Relaxed surfaces of O4Li6Zn (Cmcm)

Miller indices refer to the conventional cell with roughly a = 6.5 Å, b = 9.3 Å, c = 6.5 Å. A slab's termination, or an adsorbate's site, needn't be the most stable one. Unless it was free, the lattice is the bulk crystal's, which may come from another functional.

A (011) slab (48 Li, 32 O and 8 Zn atoms), relaxed in r2SCAN:
88
Lattice="6.5635 0 0 0 11.2941 0 0 0 23.7547" pbc="T T F"
Li 1.81 4.681 7.147
Li 4.754 4.681 7.147
Zn 0 1.813 7.242
Li 0 7.401 7.278
Li 1.79 10.408 7.302
Li 4.773 10.408 7.302
Li 3.282 1.729 7.465
O 0 3.708 7.589
O 1.566 0.959 7.803
O 4.997 0.959 7.803
O 0 9.276 7.83
O 3.282 9.388 7.757
O 3.282 3.72 7.924
O 1.529 6.394 7.982
O 5.035 6.394 7.982
Li 1.798 8.275 8.142
Li 4.765 8.275 8.142
Li 3.282 5.84 8.596
Li 0 11.013 8.595
Li 1.609 2.936 8.672
Li 4.954 2.936 8.672
Zn 0 5.368 8.66
Li 1.656 0.816 9.728
Li 4.908 0.816 9.728
Zn 3.282 9.503 9.676
Li 3.282 3.832 9.874
Li 0 9.117 9.932
Li 1.542 6.745 10.026
Li 5.022 6.745 10.026
O 0 0.014 10.493
O 3.282 0.003 10.488
O 1.764 8.552 10.528
O 4.799 8.552 10.528
O 1.741 2.777 10.563
O 4.822 2.777 10.563
O 0 5.625 10.566
O 3.282 5.655 10.587
Li 0 2.034 11.107
Li 1.601 4.637 11.09
Li 4.963 4.637 11.09
Zn 3.282 1.752 11.268
Li 3.282 7.52 11.277
Li 1.693 10.423 11.311
Li 4.87 10.423 11.311
Li 1.589 8.463 12.444
Li 4.975 8.463 12.444
Li 0 0.071 12.478
Zn 0 5.84 12.487
Li 3.282 5.558 12.648
Li 1.681 2.955 12.665
Li 4.883 2.955 12.665
O 0 1.936 13.167
O 3.282 1.967 13.189
O 1.54 4.814 13.191
O 5.023 4.814 13.191
O 1.518 10.334 13.227
O 5.046 10.334 13.227
O 0 7.588 13.266
O 3.282 7.578 13.262
Li 1.74 0.846 13.729
Li 4.824 0.846 13.729
Li 3.282 9.768 13.822
Li 0 3.759 13.881
Li 1.626 6.776 14.027
Li 4.937 6.776 14.027
Zn 0 9.382 14.079
Zn 3.282 2.223 15.095
Li 1.672 4.656 15.083
Li 4.891 4.656 15.083
Li 0 1.751 15.159
Li 3.282 7.873 15.16
Li 1.484 10.611 15.613
Li 5.08 10.611 15.613
O 1.753 1.198 15.773
O 4.811 1.198 15.773
O 0 3.872 15.83
O 3.282 9.609 15.925
O 1.716 6.632 15.952
O 4.848 6.632 15.952
O 0 9.497 15.998
O 3.282 3.884 16.165
Li 0 5.862 16.289
Li 3.282 0.19 16.476
Zn 3.282 5.778 16.512
Li 1.492 8.478 16.452
Li 5.072 8.478 16.452
Li 1.472 2.911 16.608
Li 5.091 2.911 16.608

A (110) slab (24 Li, 16 O and 4 Zn atoms), relaxed in r2SCAN with the first 22 atoms held:
44
Lattice="5.6284 0 0 0 6.6274 0 0 0 23.4593" pbc="T T F"
Li 0.053 0.184 9.848
Li 0.053 3.129 9.848
Zn 2.711 1.657 9.9
O 4.601 1.657 10.43
O 1.914 0 10.472
O 1.914 3.314 10.472
O 4.854 4.971 10.515
Zn 1.116 4.971 11.045
Li 3.774 3.498 11.097
Li 3.774 6.443 11.097
Li 1.91 0.184 12.435
Li 4.909 1.657 12.362
Li 1.91 3.129 12.435
Li 4.688 4.971 12.521
O 1.013 4.971 13.005
O 3.827 0 13.139
O 3.827 3.314 13.139
O 1.013 1.657 13.272
Li 2.966 1.657 13.757
Li 0.116 3.498 13.842
Li 0.116 6.443 13.842
Li 2.745 4.971 13.915
Li 0.846 4.971 7.14
Li 3.804 3.371 7.164
Li 3.804 6.57 7.164
Li 1.011 1.657 7.339
O 2.829 4.971 7.593
O 0.017 0.006 7.879
O 2.84 1.657 7.881
O 0.017 3.307 7.879
Li 4.684 1.657 8.425
Li 1.943 3.568 8.509
Li 1.943 6.373 8.509
Li 4.579 4.971 8.636
Li 3.915 0.265 15.25
Li 3.915 3.049 15.25
Zn 0.897 1.657 15.254
O 2.768 1.657 15.749
O 0.157 3.352 15.787
O 0.157 6.59 15.787
O 3.105 4.971 15.908
Zn 4.978 4.971 16.211
Li 1.988 3.517 16.366
Li 1.988 6.424 16.366

A (001) slab (48 Li, 32 O and 8 Zn atoms), relaxed in r2SCAN:
88
Lattice="6.5635 0 0 0 9.1452 0 0 0 27.3148" pbc="T T F"
O 3.282 0.015 6.936
Li 1.531 1.141 7.014
Li 5.033 1.141 7.014
O 0 0.056 7.222
Li 1.733 8.054 7.191
Li 4.831 8.054 7.191
Zn 3.282 0.806 8.647
Li 3.282 3.244 8.676
Zn 0 5.785 8.713
O 1.555 6.831 8.727
O 5.008 6.831 8.727
Li 0 8.211 8.739
Li 0 1.362 8.793
O 1.774 2.124 8.759
O 4.79 2.124 8.759
Li 3.282 6.108 8.876
Li 1.572 3.45 10.046
Li 4.992 3.45 10.046
O 0 4.584 10.229
O 3.282 4.607 10.246
Li 1.651 8.038 10.245
Li 4.912 8.038 10.245
O 0 9.134 10.439
O 3.282 9.123 10.4
Li 1.74 1.186 10.542
Li 4.823 1.186 10.542
Li 1.588 5.712 10.54
Li 4.976 5.712 10.54
Zn 0 3.61 11.944
Li 0 1.079 12.016
O 1.531 2.394 12.016
O 5.032 2.394 12.016
Li 3.282 3.239 11.98
Li 3.282 5.631 11.989
O 1.745 6.92 12.006
O 4.819 6.92 12.006
Li 0 7.834 12.041
Zn 3.282 8.147 12.042
Li 1.697 1.154 13.5
Li 4.866 1.154 13.5
Li 1.599 5.714 13.46
Li 4.964 5.714 13.46
O 0 4.588 13.615
O 3.282 4.577 13.628
O 0 9.141 13.687
O 3.282 9.13 13.7
Li 1.584 3.418 13.815
Li 4.979 3.418 13.815
Li 1.683 8.004 13.855
Li 4.881 8.004 13.855
Li 0 1.333 15.334
O 1.751 2.179 15.298
O 4.813 2.179 15.298
Li 3.282 3.494 15.299
Zn 0 5.571 15.273
Li 3.282 5.883 15.274
O 1.537 6.798 15.308
O 5.027 6.798 15.308
Li 0 8.086 15.326
Zn 3.282 0.963 15.371
Li 1.542 3.387 16.773
Li 5.022 3.387 16.773
Li 1.694 8.005 16.775
Li 4.87 8.005 16.775
O 0 4.595 16.915
O 3.282 4.584 16.876
Li 1.63 5.68 17.069
Li 4.933 5.68 17.069
O 0 9.11 17.069
O 3.282 9.133 17.085
Li 1.71 1.123 17.269
Li 4.854 1.123 17.269
Li 0 7.61 18.439
Li 3.282 3.21 18.521
Li 0 1.328 18.639
O 1.508 2.449 18.556
O 5.055 2.449 18.556
Li 3.282 5.506 18.576
O 1.726 6.887 18.588
O 4.837 6.887 18.588
Zn 3.282 7.933 18.602
Zn 0 3.767 18.667
O 3.282 4.517 20.093
Li 1.549 5.663 20.124
Li 5.014 5.663 20.124
Li 1.751 3.432 20.301
Li 4.813 3.432 20.301
O 0 4.557 20.378

A (110) slab (36 Li, 24 O and 6 Zn atoms), relaxed in r2SCAN with the first 29 atoms held:
66
Lattice="5.6284 0 0 0 6.6274 0 0 0 28.7917" pbc="T T F"
Zn 1.116 4.971 11.045
Li 3.774 3.498 11.097
Li 3.774 6.443 11.097
Li 1.91 0.184 12.435
Li 4.909 1.657 12.362
Li 1.91 3.129 12.435
Li 4.688 4.971 12.521
O 1.013 4.971 13.005
O 3.827 0 13.139
O 3.827 3.314 13.139
O 1.013 1.657 13.272
Li 2.966 1.657 13.757
Li 0.116 3.498 13.842
Li 0.116 6.443 13.842
Li 2.745 4.971 13.915
Li 3.88 0.184 15.18
Zn 0.91 1.657 15.232
Li 3.88 3.129 15.18
O 0.112 0 15.805
O 2.8 1.657 15.762
O 0.112 3.314 15.805
O 3.053 4.971 15.848
Li 1.973 3.498 16.429
Zn 4.943 4.971 16.377
Li 1.973 6.443 16.429
Li 3.107 1.657 17.695
Li 0.108 0.184 17.767
Li 0.108 3.129 17.767
Li 2.887 4.971 17.853
Li 0.838 4.971 7.137
Li 3.807 3.376 7.164
Li 3.807 6.565 7.164
Li 1.017 1.657 7.331
O 2.832 4.971 7.593
O 2.849 1.657 7.849
O 0.022 0.007 7.886
O 0.022 3.306 7.886
Li 4.688 1.657 8.416
Li 1.937 3.585 8.508
Li 1.937 6.356 8.508
Li 4.585 4.971 8.662
Zn 2.698 1.657 9.846
Li 0.07 0.218 9.863
Li 0.07 3.096 9.863
O 4.575 1.657 10.428
O 1.924 0.002 10.466
O 1.924 3.312 10.466
O 4.854 4.971 10.546
O 4.847 4.971 18.337
O 2.028 0.001 18.475
O 2.028 3.313 18.475
O 4.821 1.657 18.608
Li 1.138 1.657 19.096
Li 3.943 3.474 19.139
Li 3.943 6.467 19.139
Li 0.973 4.971 19.251
Li 2.122 0.27 20.577
Zn 4.719 1.657 20.596
Li 2.122 3.044 20.577
O 0.967 1.657 21.075
O 3.987 3.352 21.108
O 3.987 6.589 21.108
O 1.309 4.971 21.233
Zn 3.182 4.971 21.528
Li 0.19 3.522 21.686
Li 0.19 6.419 21.686

A (011) slab (72 Li, 48 O and 12 Zn atoms), relaxed in r2SCAN with the first 44 atoms held:
132
Lattice="6.5635 0 0 0 11.2941 0 0 0 29.1211" pbc="T T F"
Li 1.592 8.413 12.396
Li 4.971 8.413 12.396
Li 0 0.114 12.499
Zn 0 5.824 12.453
Li 1.69 2.982 12.695
Li 4.874 2.982 12.695
Li 3.282 5.541 12.659
O 0 1.944 13.219
O 3.282 1.944 13.219
O 1.533 4.831 13.173
O 5.031 4.831 13.173
O 0 7.592 13.219
O 3.282 7.592 13.219
O 1.533 10.352 13.265
O 5.031 10.352 13.265
Li 1.69 0.907 13.743
Li 4.874 0.907 13.743
Li 3.282 9.642 13.779
Li 0 3.775 13.938
Li 1.592 6.771 14.041
Li 4.971 6.771 14.041
Zn 0 9.359 13.985
Zn 3.282 2.122 15.137
Li 1.69 4.71 15.08
Li 4.874 4.71 15.08
Li 3.282 7.705 15.183
Li 0 1.839 15.342
Li 1.592 10.573 15.378
Li 4.971 10.573 15.378
O 1.749 1.128 15.857
O 4.814 1.128 15.857
O 0 3.889 15.902
O 3.282 3.889 15.902
O 1.749 6.65 15.948
O 4.814 6.65 15.948
O 0 9.536 15.902
O 3.282 9.536 15.902
Li 1.592 8.499 16.426
Li 4.971 8.499 16.426
Li 0 5.939 16.462
Li 3.282 0.072 16.622
Li 1.69 3.068 16.725
Li 4.874 3.068 16.725
Zn 3.282 5.656 16.668
Li 1.81 4.668 7.136
Li 4.753 4.668 7.136
Zn 0 1.807 7.25
Li 0 7.409 7.269
Li 1.781 10.411 7.314
Li 4.782 10.411 7.314
Li 3.282 1.721 7.484
O 0 3.702 7.578
O 1.564 0.959 7.825
O 4.999 0.959 7.825
O 0 9.285 7.836
O 3.282 9.397 7.754
O 3.282 3.713 7.926
O 1.531 6.392 7.96
O 5.032 6.392 7.96
Li 1.805 8.274 8.14
Li 4.759 8.274 8.14
Zn 0 5.367 8.633
Li 3.282 5.822 8.58
Li 0 11.02 8.619
Li 1.607 2.934 8.679
Li 4.956 2.934 8.679
Zn 3.282 9.513 9.673
Li 1.657 0.825 9.752
Li 4.907 0.825 9.752
Li 3.282 3.819 9.878
Li 0 9.109 9.925
Li 1.543 6.735 10.001
Li 5.02 6.735 10.001
O 0 0.021 10.527
O 3.282 0 10.506
O 0 5.623 10.535
O 1.763 8.548 10.51
O 4.8 8.548 10.51
O 1.744 2.772 10.576
O 4.819 2.772 10.576
O 3.282 5.648 10.566
Li 0 2.057 11.125
Li 1.606 4.636 11.083
Li 4.958 4.636 11.083
Li 3.282 7.498 11.248
Zn 3.282 1.746 11.303
Li 1.696 10.429 11.333
Li 4.867 10.429 11.333
Li 1.585 1.052 17.788
Li 4.978 1.052 17.788
Zn 0 9.735 17.818
Li 0 3.983 17.873
Li 1.676 6.844 18.038
Li 4.887 6.844 18.038
Li 3.282 9.424 17.996
O 1.537 8.709 18.545
O 5.026 8.709 18.545
O 0 0.186 18.615
O 3.282 0.166 18.594
O 1.518 2.933 18.611
O 5.045 2.933 18.611
O 0 5.832 18.555
O 3.282 5.858 18.586
Li 1.739 4.745 19.12
Li 4.825 4.745 19.12
Li 3.282 2.371 19.196
Li 0 7.662 19.243
Zn 0 1.967 19.449
Li 1.625 10.656 19.369
Li 4.938 10.656 19.369
Li 1.675 8.547 20.442
Li 4.889 8.547 20.442
Li 3.282 0.46 20.502
Li 0 5.658 20.541
Zn 3.282 6.113 20.488
Li 1.477 3.206 20.981
Li 5.087 3.206 20.981
O 1.751 5.088 21.161
O 4.813 5.088 21.161
O 0 7.768 21.195
O 3.282 2.196 21.286
O 1.718 10.521 21.296
O 4.846 10.521 21.296
O 0 2.084 21.367
O 3.282 7.778 21.543
Li 0 9.759 21.637
Li 1.5 1.07 21.807
Li 5.063 1.07 21.807
Li 3.282 4.071 21.852
Zn 3.282 9.673 21.871
Li 1.472 6.812 21.985
Li 5.092 6.812 21.985
